Relaxed point defects in MgZr5N6 (C2/m)

Each is one defect in a periodic cell, named by the atoms that it adds and removes. Nearby atoms may have rearranged, and its site needn't be the most stable one. Unless it was free, the lattice is the bulk crystal's, which may come from another functional.

P in place of one N atom (Mg6N35PZr30), relaxed in PBEsol:
72
Lattice="3.7104 0 -10.4412 -4.5988 -4.8031 -10.4382 -9.1976 0 -20.8764" pbc="T T T"
Zr -9.17 -3.205 -36.54
N -8.216 -4.8 -35.272
Zr -7.323 -3.225 -33.951
Zr -10.089 -4.801 -33.939
N -9.113 -3.212 -32.657
N -6.401 -1.598 -32.651
N -6.457 -4.753 -32.632
Zr -10.901 -3.206 -31.393
Mg -5.562 -0.137 -31.429
Mg -8.251 -4.8 -31.313
N -7.339 -3.207 -30.008
Zr -9.18 -3.237 -28.702
Zr -6.41 -1.56 -28.699
N -8.286 -4.8 -27.368
N -11.001 -3.222 -27.381
N -5.478 -3.217 -27.401
N -8.246 -1.584 -27.4
N -5.532 -0.011 -27.34
Mg -10.094 -4.797 -26.078
Mg -4.577 -4.796 -26.09
Zr -7.335 -3.208 -26.1
Zr -4.575 -1.602 -26.08
Mg -7.343 -0.008 -26.073
N -6.388 -4.791 -24.819
N -9.188 -3.21 -24.799
N -3.668 -3.219 -24.781
N -6.43 -1.586 -24.789
Zr -8.258 -4.788 -23.499
Zr -2.736 -4.792 -23.501
Zr -5.498 -3.232 -23.478
Zr -8.252 -1.569 -23.498
Zr -2.733 -1.558 -23.498
N -4.599 -4.794 -22.156
N -7.33 -3.209 -22.18
N -1.818 -3.205 -22.216
N -4.563 -1.58 -22.186
N -7.351 -0.015 -22.185
Zr -0.939 -1.486 -20.957
Zr -9.19 -3.202 -20.874
Zr -3.652 -3.203 -20.873
Zr -6.419 -1.587 -20.871
N -8.249 -4.778 -19.596
N -5.515 -3.216 -19.567
N -8.28 -1.622 -19.563
N -2.765 -1.561 -19.575
N -5.447 -0.005 -19.599
Zr -7.353 -3.237 -18.26
Zr -4.579 -1.565 -18.261
Zr -1.816 0 -18.265
Zr -1.933 -3.235 -18.17
Zr -7.289 -0.097 -18.17
N -6.452 -4.783 -16.904
N -3.693 -3.224 -16.911
N -6.394 -1.619 -16.913
N -0.887 -1.567 -16.943
Zr -5.51 -3.208 -15.64
Zr -2.744 -1.583 -15.641
N -4.555 -4.802 -14.365
N -1.833 -3.212 -14.35
N 0.939 -1.571 -14.366
N -4.6 -1.576 -14.34
Zr -0.892 -1.552 -13.066
Zr -3.663 -3.23 -13.038
N -2.721 -1.562 -11.77
Zr 0.944 -1.585 -10.439
Mg -1.826 -0.001 -10.439
P -3.723 -3.279 -9.189
N 1.859 -0.014 -9.151
N -0.895 -1.575 -9.133
Zr -2.726 -1.509 -7.78
Zr 0.01 -0.003 -7.825
Zr -0.905 -1.592 -5.213
